Relaxed point defects in SrC2O2N2 (R3c)

Each is one defect in a periodic cell, named by the atoms that it adds and removes. Nearby atoms may have rearranged, and its site needn't be the most stable one. Unless it was free, the lattice is the bulk crystal's, which may come from another functional.

One interstitial N atom (C24N25O24Sr12, charge +3), relaxed in r2SCAN:
85
Lattice="5.9557 -3.4385 8.3764 -5.9557 -3.4385 8.3764 0 -6.877 -8.3764" pbc="T T T"
N 1.302 -7.326 -3.854
C 0.434 -8.277 -3.791
C 1.01 -5.992 -3.64
N -0.255 -5.526 -3.48
C -1.26 -6.361 -3.334
N -0.925 -7.795 -3.123
N -0.804 -8.389 -1.973
O -0.403 -2.621 -1.699
O -3.672 -9.283 -1.294
C 4.784 -9.577 -1.196
O 3.721 -8.84 -1.136
N -0.86 -7.782 -0.825
C -1.341 -6.417 -0.553
O -2.574 -6.266 -0.517
C 0.871 -5.835 -0.255
N -0.44 -5.49 -0.347
O 1.769 -4.955 -0.269
C 0.519 -8.162 -0.203
O 0.724 -9.368 -0.071
N 1.295 -7.133 -0.078
N 0.958 -1.062 1.654
C -4.603 -10.098 1.795
O -3.336 -9.818 1.844
O -0.757 -2.528 1.78
C -0.362 -1.294 1.808
N -5.46 -9.061 1.919
C 5.148 -9.362 2.022
N 4.687 -10.64 2.065
O 4.27 -8.415 2.129
Sr -3.8 -7.065 2.066
Sr 1.86 -3.503 2.1
Sr 2.126 -10.129 2.179
O -1.955 -5.249 2.339
N -1.207 -7.378 2.384
C -0.942 -6.048 2.464
O -0.355 -9.482 2.603
C -0.162 -8.205 2.619
N 0.294 -5.543 2.623
C 1.306 -6.449 2.707
O 2.508 -5.975 2.655
N 1.111 -7.779 2.803
O -5.112 -5.915 3.879
Sr -2.045 -3.357 3.898
O 1.854 -11.811 4.035
Sr -2.062 -10.473 4.065
O 3.453 -2.841 4.058
Sr 4.251 -6.821 4.252
O 0.508 -2.608 4.377
O -3.969 -8.645 4.722
O 3.496 -9.503 5.009
N -1.414 -7.101 5.818
C -0.904 -5.852 5.85
C -0.535 -8.113 5.925
C 1.237 -6.66 5.939
N 0.411 -5.588 5.876
O -1.758 -4.864 5.892
O -0.967 -9.338 6.02
N 0.803 -7.927 5.964
O 2.511 -6.4 6.024
Sr 1.399 -10.4 6.332
Sr -3.865 -6.543 6.282
Sr 2.174 -3.793 6.323
C 5.697 -4.788 6.89
N -4.957 -4.288 6.911
N 4.593 -4.041 7.08
C -4.847 -2.953 7.071
N 0.042 -12.435 7.193
Sr 3.783 -6.901 8.311
Sr -1.878 -3.649 8.323
Sr -1.968 -10.164 8.562
O 0.527 -9.458 8.841
O -2.461 -6.055 8.786
C 0.296 -8.183 8.935
N -1.008 -7.81 8.938
C -1.241 -6.49 8.906
O 1.974 -5.151 8.889
N 1.322 -7.316 8.987
C 0.994 -6.002 8.962
N -0.271 -5.547 8.958
C 0.469 -8.111 12.243
N 1.397 -7.139 12.228
N -0.861 -7.863 12.28
C 0.95 -5.872 12.339
C -1.235 -6.575 12.369
N -0.354 -5.545 12.411

One interstitial N atom (C24N25O24Sr12, charge -1), loosely relaxed in r2SCAN:
85
Lattice="5.9557 -3.4385 8.3764 -5.9557 -3.4385 8.3764 0 -6.877 -8.3764" pbc="T T T"
C 0.281 -8.209 -3.621
N 1.332 -7.364 -3.636
C 1.044 -6.04 -3.6
N -1.006 -7.796 -3.524
C -1.215 -6.466 -3.511
N -0.208 -5.555 -3.517
O -0.442 -2.59 -1.794
O -3.514 -9.417 -1.47
O 3.921 -8.694 -1.344
O 0.798 -9.242 -0.429
C 0.416 -8.013 -0.395
N 1.326 -7.018 -0.435
N -0.919 -7.793 -0.293
C 0.849 -5.76 -0.329
N -0.461 -5.461 -0.251
O 1.72 -4.8 -0.269
C -1.308 -6.51 -0.235
O -2.575 -6.236 -0.129
Sr -1.659 -10.326 0.03
C -0.352 -1.087 1.738
N 1.015 -0.956 1.687
N 4.755 -10.341 1.77
C -4.492 -10.025 1.758
O -3.208 -9.788 1.847
C 5.31 -9.127 1.806
N -5.276 -8.918 1.79
N -0.796 -2.334 1.821
O 4.509 -8.112 1.899
O -2.207 -2.387 2.029
Sr 2.262 -10.409 2.105
Sr -3.657 -7.014 2.103
Sr 1.635 -3.495 2.171
O 2.549 -6.077 2.428
O -0.26 -9.658 2.47
N 1.216 -7.939 2.537
C -0.059 -8.389 2.63
C 1.376 -6.598 2.597
N 0.359 -5.731 2.812
N -1.122 -7.595 2.883
C -0.87 -6.261 2.973
O -1.876 -5.487 3.178
O -5.086 -5.901 3.841
O 3.332 -3.012 4.005
O 1.618 -11.752 4.132
Sr -2.109 -10.441 4.076
Sr 4.27 -6.953 4.145
Sr -2.114 -3.223 4.31
O -3.915 -8.655 4.709
O 0.483 -2.606 4.663
O 3.533 -9.446 4.859
N 0.852 -7.922 5.806
C 1.255 -6.636 5.844
O 2.52 -6.362 5.831
C -0.473 -8.138 5.946
N 0.405 -5.59 5.935
O -0.868 -9.373 6.012
N -1.378 -7.15 6.063
C -0.897 -5.887 6.064
Sr -3.905 -6.63 6.2
O -1.759 -4.93 6.223
Sr 2.144 -3.635 6.279
Sr 1.695 -10.34 6.416
C 5.716 -4.765 6.794
N -4.911 -4.345 6.848
N 4.658 -3.948 6.921
C -4.717 -3.014 6.944
C -1.029 -12.933 7.01
N 0.226 -12.435 7.033
Sr 3.806 -6.881 8.229
Sr -2.092 -10.02 8.438
O 1.9 -5.075 8.494
O 0.549 -9.404 8.807
N 1.321 -7.253 8.773
C 0.982 -5.943 8.772
C 0.308 -8.136 8.904
N -0.259 -5.502 9.017
N -0.983 -7.765 9.078
C -1.236 -6.439 9.107
O -2.44 -6.001 9.176
C 0.432 -8.117 12.209
N -0.907 -7.946 12.225
N 1.312 -7.101 12.235
C -1.352 -6.68 12.305
C 0.79 -5.859 12.352
N -0.532 -5.608 12.352

One interstitial N atom (C24N25O24Sr12, charge -3), loosely relaxed in r2SCAN:
85
Lattice="5.9557 -3.4385 8.3764 -5.9557 -3.4385 8.3764 0 -6.877 -8.3764" pbc="T T T"
C -1.303 -6.291 -3.557
C 0.96 -5.901 -3.586
N -0.286 -5.401 -3.632
N -1.121 -7.604 -3.353
N 1.228 -7.211 -3.394
C 0.165 -8.037 -3.288
O -0.469 -2.502 -1.995
O 3.932 -8.611 -1.759
O -3.483 -9.348 -1.702
C -0.254 -1.397 -1.113
N -0.464 -5.734 -0.364
O 1.701 -4.998 -0.36
C -1.279 -6.811 -0.274
C 0.863 -5.98 -0.334
C 0.508 -8.244 -0.172
N -0.833 -8.082 -0.2
N 1.382 -7.222 -0.243
O -2.55 -6.578 -0.224
O 0.962 -9.445 -0.043
Sr -2.031 -3.62 0.066
N -0.305 -1.995 0.184
C -0.343 -1.347 1.468
N 4.684 -10.541 1.632
C 5.168 -9.323 1.706
N -5.426 -8.984 1.705
C -4.572 -10.043 1.815
O 4.293 -8.316 1.822
O -3.274 -9.695 1.935
Sr 1.588 -3.408 1.882
N 1.053 -0.979 1.855
Sr -3.768 -7.131 2.096
Sr 2.254 -9.997 2.163
O -0.755 -2.399 2.324
O 2.485 -5.883 2.64
O -1.996 -5.193 2.633
C 1.294 -6.367 2.726
C -0.982 -5.988 2.725
N 0.266 -5.478 2.716
C -0.17 -8.142 2.836
N 1.114 -7.698 2.803
N -1.239 -7.314 2.807
O -0.343 -9.411 2.877
O -5.066 -5.792 3.739
O 3.373 -2.87 3.764
O 1.698 -11.658 3.948
Sr -2.24 -10.519 4.199
Sr -2.047 -3.047 4.228
Sr 4.305 -6.74 4.291
O 3.448 -9.265 4.708
O -3.986 -8.539 4.652
O 0.351 -2.418 5.258
N -1.413 -7.099 5.924
C -0.909 -5.849 5.927
N 0.41 -5.571 5.92
O -0.93 -9.327 6.032
C -0.518 -8.102 5.966
N 0.82 -7.909 5.983
C 1.244 -6.633 5.976
O -1.762 -4.877 5.976
O 2.509 -6.375 6.066
Sr 1.716 -10.379 6.289
Sr -4.032 -6.553 6.291
Sr 2.203 -3.659 6.417
C -1.014 -12.906 6.817
N 0.24 -12.377 6.806
C -4.706 -2.986 6.837
N -4.844 -4.277 6.993
N 4.645 -3.855 6.988
Sr -1.993 -10.213 8.323
Sr -2.008 -3.586 8.31
O -2.474 -6.109 8.747
O 0.539 -9.489 8.795
C 0.291 -8.225 8.903
N -1.011 -7.851 8.873
C -1.256 -6.529 8.867
N -0.29 -5.583 8.942
N 1.309 -7.352 9.002
C 0.987 -6.032 8.992
O 1.966 -5.197 8.99
N -0.868 -7.817 12.046
C 0.468 -8.009 12.114
C -1.309 -6.55 12.114
N 1.358 -7.002 12.188
C 0.844 -5.755 12.221
N -0.472 -5.487 12.164

One interstitial N atom (C24N25O24Sr12, charge +2, atomic moments summing to 0.8 μB), loosely relaxed in r2SCAN:
85
Lattice="5.9557 -3.4385 8.3764 -5.9557 -3.4385 8.3764 0 -6.877 -8.3764" pbc="T T T"
N 1.434 -7.237 -3.831
C 1.174 -5.898 -3.713
C 0.495 -8.125 -3.599
N -0.059 -5.394 -3.481
C -1.037 -6.236 -3.176
N -0.731 -7.624 -3.056
N -1.299 -8.403 -2.073
O -0.449 -2.722 -1.705
O -3.729 -9.386 -1.349
C 4.743 -9.685 -1.109
O 3.682 -8.968 -0.942
N -0.995 -7.856 -0.78
O 0.688 -9.373 -0.502
C 0.4 -8.149 -0.513
C -1.445 -6.546 -0.415
N 1.239 -7.157 -0.322
O -2.681 -6.372 -0.27
C 0.763 -5.874 -0.291
O 1.625 -4.944 -0.252
N -0.561 -5.581 -0.226
Sr 3.872 -6.74 0.198
N 0.941 -1.065 1.684
C -4.606 -10.099 1.761
O -3.338 -9.832 1.751
C -0.38 -1.279 1.849
N -5.449 -9.05 1.888
O -0.788 -2.513 1.855
Sr 2.134 -10.108 1.959
C 5.16 -9.342 2.026
N 4.679 -10.61 2.064
Sr -3.793 -7.037 2.103
Sr 1.834 -3.48 2.116
O 4.294 -8.385 2.157
O -0.342 -9.469 2.318
C -0.143 -8.197 2.481
N -1.198 -7.363 2.469
N 1.141 -7.784 2.613
C -0.926 -6.039 2.61
O 2.545 -5.98 2.61
O -1.935 -5.234 2.597
C 1.337 -6.452 2.662
N 0.326 -5.55 2.716
Sr -1.998 -10.401 3.915
O -5.034 -5.83 3.928
O 1.886 -11.703 3.986
O 3.507 -2.792 4.013
Sr -1.974 -3.26 4.092
Sr 4.306 -6.806 4.273
O -3.804 -8.544 4.501
O 0.58 -2.489 4.597
O 3.73 -9.332 5.362
C -0.499 -8.168 5.903
N 0.84 -7.969 5.901
N -1.398 -7.17 5.869
C 1.249 -6.689 5.911
C -0.905 -5.914 5.886
N 0.406 -5.631 5.883
O -1.769 -4.94 5.941
O -0.912 -9.402 5.965
O 2.518 -6.412 5.987
Sr 2.181 -3.794 6.234
Sr -3.88 -6.601 6.275
Sr 1.472 -10.451 6.379
C 5.653 -4.891 6.901
N -5.01 -4.384 6.894
C -4.899 -3.048 7.044
N 4.555 -4.152 7.149
N -0.007 -12.533 7.189
Sr -1.822 -3.6 8.239
Sr 3.753 -6.949 8.329
O -2.514 -6.046 8.783
O 0.426 -9.499 8.887
C -1.303 -6.497 8.907
C 0.944 -6.047 8.95
N -0.314 -5.575 8.95
O 1.933 -5.211 8.866
C 0.211 -8.222 8.954
N -1.085 -7.822 8.953
N 1.252 -7.366 8.986
N 1.462 -7.049 12.246
C 0.541 -8.031 12.278
N -0.794 -7.801 12.312
C -1.179 -6.514 12.342
C 0.999 -5.783 12.307
N -0.31 -5.472 12.347

One interstitial N atom (C24N25O24Sr12, charge -2, atomic moments summing to 0.7 μB), loosely relaxed in r2SCAN:
85
Lattice="5.9557 -3.4385 8.3764 -5.9557 -3.4385 8.3764 0 -6.877 -8.3764" pbc="T T T"
C -1.304 -6.318 -3.588
C 0.96 -5.922 -3.596
N -0.288 -5.425 -3.65
N -1.118 -7.634 -3.407
N 1.23 -7.232 -3.405
C 0.169 -8.064 -3.334
O -0.525 -2.544 -1.898
O -3.487 -9.372 -1.696
O 3.939 -8.621 -1.709
N -0.448 -5.675 -0.364
C -1.282 -6.738 -0.294
C 0.873 -5.946 -0.328
O 1.727 -4.973 -0.333
C 0.482 -8.202 -0.197
N -0.856 -8.015 -0.233
N 1.374 -7.197 -0.25
O -2.55 -6.485 -0.247
O 0.906 -9.419 -0.078
Sr -2.032 -3.611 0.096
N -0.06 -1.898 0.19
C -0.378 -1.324 1.516
N 4.657 -10.539 1.608
C 5.155 -9.322 1.686
N -5.427 -9.017 1.68
C -4.595 -10.073 1.836
O 4.302 -8.315 1.804
O -3.304 -9.771 1.928
Sr 1.659 -3.434 1.934
N 0.985 -1.015 1.962
Sr -3.781 -7.125 2.102
Sr 2.21 -9.996 2.155
O -0.88 -2.44 2.182
O 2.477 -5.895 2.647
O -2 -5.172 2.591
C 1.28 -6.37 2.726
C -0.991 -5.974 2.701
N 0.26 -5.472 2.703
O -0.38 -9.404 2.841
C -0.196 -8.134 2.818
N 1.091 -7.699 2.803
N -1.258 -7.298 2.784
O -5.073 -5.818 3.804
O 3.369 -2.891 3.814
O 1.694 -11.679 3.937
Sr -2.225 -10.531 4.221
Sr -2.068 -3.076 4.231
Sr 4.273 -6.774 4.286
O -3.986 -8.559 4.638
O 3.447 -9.293 4.673
O 0.355 -2.451 5.174
N -1.409 -7.109 5.932
C -0.906 -5.857 5.937
N 0.412 -5.578 5.928
O -0.923 -9.336 6.045
C -0.511 -8.11 5.974
N 0.825 -7.917 5.986
C 1.248 -6.64 5.982
O -1.762 -4.886 5.991
O 2.513 -6.38 6.071
Sr 1.718 -10.374 6.275
Sr -4.007 -6.587 6.265
Sr 2.19 -3.659 6.405
N 0.245 -12.389 6.831
C -4.705 -2.991 6.825
C -1.015 -12.908 6.85
N -4.857 -4.301 6.903
N 4.642 -3.865 7.019
C 5.71 -4.814 7.207
Sr -2.004 -10.162 8.33
Sr -1.889 -3.548 8.316
O 0.535 -9.471 8.827
O -2.443 -6.056 8.803
C 0.305 -8.203 8.921
N -0.994 -7.815 8.911
C -1.228 -6.49 8.903
N 1.335 -7.338 8.991
C 1.022 -6.016 8.98
N -0.248 -5.556 8.955
O 2.009 -5.187 8.953
N -0.875 -7.842 12.108
C 0.462 -8.032 12.154
N 1.351 -7.025 12.192
C -1.312 -6.573 12.154
C 0.84 -5.776 12.221
N -0.477 -5.509 12.179

One interstitial Sr atom (C24N24O24Sr13, charge +2), relaxed in r2SCAN:
85
Lattice="5.9557 -3.4385 8.3764 -5.9557 -3.4385 8.3764 0 -6.877 -8.3764" pbc="T T T"
C 0.105 -8.279 -3.699
N -1.201 -7.887 -3.665
C -1.404 -6.531 -3.582
N 1.144 -7.477 -3.491
C 0.854 -6.147 -3.37
N -0.401 -5.653 -3.43
O -0.489 -2.626 -1.812
O 4.036 -8.648 -1.598
O -3.467 -9.619 -0.946
O 0.821 -9.505 -0.432
C 0.481 -8.239 -0.368
N -0.86 -8.028 -0.382
C -1.256 -6.726 -0.379
O -2.514 -6.447 -0.363
N -0.388 -5.699 -0.382
N 1.398 -7.271 -0.291
C 0.922 -5.99 -0.299
O 1.789 -5.035 -0.217
Sr -1.621 -10.301 1.034
O -0.586 -2.354 1.334
C -0.271 -1.117 1.571
N 4.706 -10.505 1.671
N 1.038 -0.85 1.788
C 5.119 -9.23 1.873
Sr 1.833 -3.404 1.86
N -5.509 -8.876 2.035
O 4.198 -8.316 1.958
C -4.622 -9.887 2.067
Sr -3.767 -6.892 2.09
O -1.896 -5.07 2.152
Sr 2.149 -9.911 2.31
O -3.403 -9.573 2.396
C -0.915 -5.863 2.446
N -1.22 -7.178 2.587
N 0.326 -5.373 2.559
C 1.32 -6.275 2.73
O 2.53 -5.831 2.696
C -0.185 -8.001 2.824
O -0.396 -9.29 2.918
N 1.1 -7.598 2.905
Sr -2.318 -2.878 3.119
O 3.367 -2.827 3.793
O -5.117 -5.822 3.911
O 1.684 -11.683 4.117
Sr 4.272 -6.879 4.236
O 0.288 -2.682 4.496
Sr -2.225 -10.473 4.579
O 3.36 -9.496 4.688
O -4.109 -8.8 5.147
O -1.917 -5.18 5.231
C -0.984 -6.028 5.546
N -1.372 -7.31 5.689
N 0.278 -5.584 5.772
C -0.412 -8.182 6.021
C 1.201 -6.559 6.006
Sr 2.264 -3.608 5.99
N 0.896 -7.862 6.131
O 2.446 -6.195 6.119
O -0.74 -9.42 6.228
Sr -3.855 -6.657 6.271
Sr -1.292 -3.173 6.341
Sr 1.641 -10.401 6.399
C 5.696 -4.814 6.819
N 4.679 -3.934 6.791
C -0.952 -12.943 6.916
N 0.305 -12.508 7.148
N -4.935 -4.459 7.078
C -4.689 -3.147 7.231
Sr 3.838 -7.186 8.126
Sr -2.028 -10.085 8.459
O -2.246 -5.82 8.635
N -0.963 -7.703 8.835
C -1.079 -6.366 8.84
O 0.449 -9.473 8.88
C 0.295 -8.196 8.974
N -0.044 -5.514 9.069
N 1.378 -7.426 9.208
C 1.159 -6.091 9.28
O 2.197 -5.361 9.543
N -0.905 -7.823 12.161
C -1.315 -6.543 12.182
C 0.43 -8.033 12.269
N -0.483 -5.48 12.253
N 1.323 -7.028 12.388
C 0.824 -5.772 12.379

One interstitial Sr atom (C24N24O24Sr13, charge +1, atomic moments summing to 0.6 μB), loosely relaxed in r2SCAN:
85
Lattice="5.9557 -3.4385 8.3764 -5.9557 -3.4385 8.3764 0 -6.877 -8.3764" pbc="T T T"
C 0.118 -8.258 -3.667
N -1.204 -7.851 -3.662
C -1.399 -6.506 -3.59
N 1.164 -7.43 -3.528
N -0.397 -5.615 -3.471
C 0.872 -6.115 -3.439
O -0.513 -2.608 -1.817
O 4.007 -8.634 -1.592
O -3.494 -9.597 -0.973
C 0.425 -8.25 -0.389
N 1.361 -7.278 -0.357
C -1.296 -6.717 -0.364
C 0.901 -6.004 -0.36
N -0.416 -5.689 -0.417
O 0.746 -9.551 -0.35
N -0.924 -8.01 -0.325
O -2.559 -6.403 -0.323
O 1.774 -5.039 -0.277
Sr 3.874 -6.644 0.091
Sr -1.545 -10.326 1.025
O -0.576 -2.375 1.349
C -0.254 -1.134 1.58
N 4.722 -10.52 1.676
N 1.053 -0.868 1.781
C 5.14 -9.242 1.861
O 4.217 -8.329 1.936
Sr 1.824 -3.408 1.89
C -4.598 -9.903 2.038
N -5.487 -8.89 2
Sr -3.747 -6.924 2.076
O -1.883 -5.093 2.215
Sr 2.176 -9.933 2.292
O -3.368 -9.581 2.323
C -0.896 -5.889 2.475
N 0.35 -5.403 2.541
N -1.201 -7.202 2.637
O 2.56 -5.862 2.618
C 1.348 -6.308 2.678
C -0.157 -8.026 2.83
O -0.368 -9.315 2.939
N 1.132 -7.629 2.862
Sr -2.271 -2.883 3.164
O 3.367 -2.846 3.826
O -5.104 -5.823 3.889
O 1.685 -11.683 4.12
Sr 4.269 -6.899 4.232
Sr -2.246 -10.459 4.548
O 0.296 -2.681 4.469
O 3.355 -9.462 4.697
O -4.092 -8.733 5.018
O -1.911 -5.11 5.334
C -0.984 -5.974 5.611
N -1.383 -7.255 5.748
N 0.293 -5.559 5.799
C -0.428 -8.15 6.032
C 1.204 -6.546 6.006
Sr 2.216 -3.57 6.023
N 0.887 -7.848 6.121
O 2.454 -6.194 6.107
O -0.763 -9.389 6.219
Sr -3.884 -6.654 6.247
Sr -1.286 -3.011 6.323
Sr 1.645 -10.377 6.402
C 5.67 -4.796 6.813
N 4.648 -3.919 6.796
C -0.978 -12.927 6.914
N 0.28 -12.49 7.126
N -4.958 -4.442 7.059
C -4.711 -3.128 7.21
Sr 3.846 -7.203 8.128
O -2.234 -5.852 8.733
O 0.439 -9.519 8.863
N -0.958 -7.742 8.863
C -1.069 -6.406 8.903
C 0.299 -8.243 8.977
N -0.023 -5.566 9.13
N 1.391 -7.484 9.208
C 1.179 -6.152 9.309
O 2.225 -5.428 9.567
N -0.898 -7.83 12.169
C -1.314 -6.553 12.208
C 0.439 -8.036 12.257
N -0.485 -5.486 12.283
N 1.33 -7.027 12.367
C 0.826 -5.773 12.382

One interstitial C atom (C25N24O24Sr12, charge +4), loosely relaxed in r2SCAN:
85
Lattice="5.9557 -3.4385 8.3764 -5.9557 -3.4385 8.3764 0 -6.877 -8.3764" pbc="T T T"
C 1.214 -8.216 -4.85
N 1.258 -7.311 -3.757
C 1.054 -5.838 -3.709
C 0.152 -8.069 -3.368
N -0.157 -5.459 -3.377
C -1.18 -6.31 -3.084
N -1.012 -7.733 -3.046
O 3.979 -8.615 -1.696
O -3.443 -9.266 -1.627
O -0.285 -2.489 -1.301
N 1.347 -7.193 -0.636
O 1.806 -4.988 -0.563
O 0.796 -9.405 -0.483
C 0.904 -5.922 -0.504
C 0.433 -8.159 -0.419
N -0.384 -5.596 -0.296
N -0.871 -7.917 -0.166
C -1.245 -6.631 -0.13
O -2.496 -6.329 0.052
N -5.479 -9.152 1.684
Sr 1.959 -3.898 1.741
O -0.579 -2.747 1.687
N 4.705 -10.849 1.759
Sr 1.868 -10.257 1.827
C 5.125 -9.536 1.781
C -0.437 -1.541 1.804
C -4.521 -10.025 1.872
O -3.305 -9.8 1.899
O 4.223 -8.663 1.87
Sr -3.737 -6.843 2.226
O 2.521 -6.215 2.278
N 1.036 -1.098 2.265
O -0.496 -9.557 2.452
N 1.058 -7.934 2.505
C 1.297 -6.62 2.521
C -0.243 -8.294 2.617
N 0.361 -5.673 2.735
N -1.242 -7.435 2.876
C -0.906 -6.113 2.918
O -1.873 -5.272 3.081
O 1.533 -11.823 3.767
O 3.113 -2.86 3.856
Sr 4.106 -6.941 4.039
O 0.501 -2.318 4.221
Sr -1.838 -10.315 4.326
O -3.91 -8.573 4.446
Sr -2.434 -3.201 4.361
O 3.633 -9.297 5.413
N 0.48 -5.474 5.849
N 0.894 -7.814 5.929
C 1.309 -6.539 5.861
O 2.591 -6.296 5.863
N -1.334 -6.992 6.038
C -0.83 -5.741 5.967
C -0.438 -7.988 6.05
O -1.679 -4.761 6.066
O -0.844 -9.216 6.217
Sr -3.839 -6.477 6.285
Sr 2.314 -3.751 6.298
Sr 1.633 -10.177 6.722
C -0.954 -12.836 6.835
N 0.285 -12.317 6.795
C -4.637 -2.87 6.894
N 4.759 -3.842 6.995
C 5.832 -4.653 7.07
N -4.795 -4.193 7.11
Sr 3.779 -7.163 8.107
Sr -1.669 -3.488 8.34
Sr -2.095 -10.13 8.35
O 2.088 -5.344 8.717
C 1.054 -6.116 8.886
O -2.403 -5.922 8.87
N -0.17 -5.564 8.912
O 0.362 -9.525 9.038
N 1.289 -7.446 8.998
C -1.212 -6.426 8.963
C 0.195 -8.233 9.055
N -1.077 -7.767 9.076
N -0.676 -5.57 12.104
C -1.547 -6.584 12.188
C 0.638 -5.878 12.162
C 0.152 -8.121 12.298
N -1.188 -7.878 12.267
N 1.08 -7.154 12.262
O 0.541 -9.359 12.38

One interstitial C atom (C25N24O24Sr12, charge +3, atomic moments summing to 0.7 μB), loosely relaxed in r2SCAN:
85
Lattice="5.9557 -3.4385 8.3764 -5.9557 -3.4385 8.3764 0 -6.877 -8.3764" pbc="T T T"
C 1.459 -8.258 -4.867
N 1.271 -7.286 -3.731
C 1.045 -5.87 -3.693
C 0.202 -8.087 -3.454
N -0.194 -5.495 -3.408
N -0.995 -7.797 -3.156
C -1.198 -6.394 -3.193
O 3.989 -8.602 -1.752
O -3.425 -9.19 -1.725
C -0.061 -1.138 -1.159
O -0.196 -2.403 -0.967
N 1.334 -7.168 -0.587
O 0.781 -9.382 -0.463
C 0.886 -5.899 -0.473
O 1.789 -4.962 -0.501
C 0.416 -8.137 -0.408
N -0.407 -5.572 -0.301
N -0.893 -7.894 -0.18
C -1.267 -6.607 -0.146
O -2.517 -6.303 0.045
N -5.529 -9.11 1.593
C 5.062 -9.424 1.733
N 4.589 -10.702 1.836
Sr 1.883 -10.238 1.839
O 4.196 -8.496 1.76
Sr 1.852 -3.79 1.787
C -4.634 -10.046 1.858
O -3.398 -9.837 1.904
C -0.525 -1.374 2.034
O -0.811 -2.594 2.058
Sr -3.77 -6.977 2.237
O 2.486 -6.145 2.305
N 0.871 -1.03 2.283
C 1.273 -6.578 2.533
O -0.475 -9.549 2.552
N 1.059 -7.901 2.562
C -0.241 -8.278 2.669
N 0.314 -5.644 2.696
N -1.26 -7.427 2.856
C -0.947 -6.104 2.852
O -1.933 -5.277 2.946
O 3.235 -3.125 3.893
Sr 4.084 -7.04 4.018
O -5.257 -6.074 4.113
Sr -1.856 -10.53 4.324
Sr -2.329 -3.182 4.261
O 0.655 -2.341 4.271
O -3.922 -8.576 4.493
O 3.588 -9.411 5.252
C 1.31 -6.567 5.85
N 0.493 -5.49 5.839
N 0.866 -7.834 5.872
O 2.594 -6.346 5.885
C -0.468 -7.997 5.991
N -1.345 -6.984 6.014
C -0.823 -5.74 5.95
O -1.661 -4.751 6.046
O -0.889 -9.222 6.139
Sr -3.854 -6.461 6.315
Sr 2.333 -3.778 6.328
N 0.299 -12.271 6.69
Sr 1.632 -10.134 6.713
C -0.93 -12.804 6.805
C -4.61 -2.804 6.826
N -4.74 -4.109 7.138
N 4.802 -3.795 7.073
Sr -2.091 -10.075 8.33
Sr -1.766 -3.468 8.31
Sr 3.82 -7.074 8.354
O 2.031 -5.252 8.63
C 1.011 -6.038 8.82
N 1.272 -7.362 8.932
O -2.447 -5.913 8.876
N -0.222 -5.509 8.873
O 0.388 -9.46 9.036
C 0.199 -8.172 9.037
C -1.246 -6.393 8.956
N -1.081 -7.728 9.081
N -0.602 -5.762 12.046
O 1.59 -5.096 11.969
C 0.72 -6.041 12.073
N 1.201 -7.302 12.233
C -1.441 -6.803 12.202
C 0.295 -8.283 12.348
N -1.037 -8.077 12.332

O in place of one N atom (C24N23O25Sr12, charge +1), relaxed in r2SCAN:
84
Lattice="5.9557 -3.4385 8.3764 -5.9557 -3.4385 8.3764 0 -6.877 -8.3764" pbc="T T T"
C 0.259 -8.199 -3.555
N -1.043 -7.785 -3.519
N 1.308 -7.34 -3.521
C -1.295 -6.499 -3.519
C 1.062 -6.044 -3.522
O -0.242 -5.578 -3.499
O -0.436 -2.589 -1.584
O -3.53 -9.387 -1.475
O 3.909 -8.663 -1.526
N -0.464 -5.581 -0.382
O 0.85 -9.351 -0.259
C 0.444 -8.119 -0.322
N -0.892 -7.918 -0.343
N 1.346 -7.121 -0.331
C -1.307 -6.638 -0.344
O -2.576 -6.375 -0.281
C 0.853 -5.862 -0.331
O 1.713 -4.895 -0.256
N 4.598 -10.546 1.824
C -0.456 -1.234 1.822
N 0.882 -1.037 1.822
C -4.654 -10.075 1.866
O -3.385 -9.816 1.931
C 5.098 -9.291 1.867
N -5.495 -9.013 1.897
O 4.241 -8.317 1.935
O -0.867 -2.462 1.867
Sr 2.022 -10.091 2.038
Sr -3.793 -7.016 2.033
Sr 1.761 -3.5 2.067
O -0.458 -9.453 2.608
O 2.463 -5.979 2.635
O -2.002 -5.188 2.579
C -0.248 -8.177 2.686
N 1.045 -7.768 2.717
N -1.296 -7.332 2.697
C 1.253 -6.438 2.693
C -1.004 -6.009 2.668
N 0.252 -5.525 2.693
O 1.751 -11.78 3.947
O -5.102 -5.923 3.929
O 3.402 -2.919 3.925
Sr -2.103 -10.53 4.174
Sr 4.227 -6.86 4.176
Sr -2.076 -3.232 4.152
O 0.465 -2.568 4.737
O 3.542 -9.389 4.818
O -4.011 -8.605 4.82
C -0.463 -8.118 5.941
N 0.876 -7.934 5.924
N -1.35 -7.109 5.926
C 1.305 -6.66 5.935
C -0.841 -5.857 5.939
N 0.476 -5.594 5.916
O -0.887 -9.344 6.014
O 2.579 -6.412 6.003
O -1.692 -4.876 6.014
Sr 1.643 -10.372 6.341
Sr 2.169 -3.685 6.322
Sr -3.823 -6.545 6.382
C -1.04 -12.908 6.928
C 5.708 -4.751 6.898
N 4.648 -3.923 6.924
N 0.207 -12.404 6.978
N -4.92 -4.317 6.951
C -4.73 -2.984 6.955
Sr -2.074 -10.09 8.398
Sr 3.807 -7.061 8.375
Sr -1.747 -3.473 8.412
O 0.449 -9.46 8.85
C 0.24 -8.184 8.942
C -1.257 -6.442 8.946
O -2.467 -5.984 8.858
C 1 -6.017 8.945
O 1.999 -5.197 8.858
N -1.051 -7.772 8.969
N 1.29 -7.341 8.969
N -0.255 -5.53 8.972
C 0.457 -8.125 12.25
N -0.878 -7.91 12.229
N 1.365 -7.132 12.248
C -1.285 -6.628 12.249
N -0.431 -5.579 12.25
C 0.882 -5.869 12.263
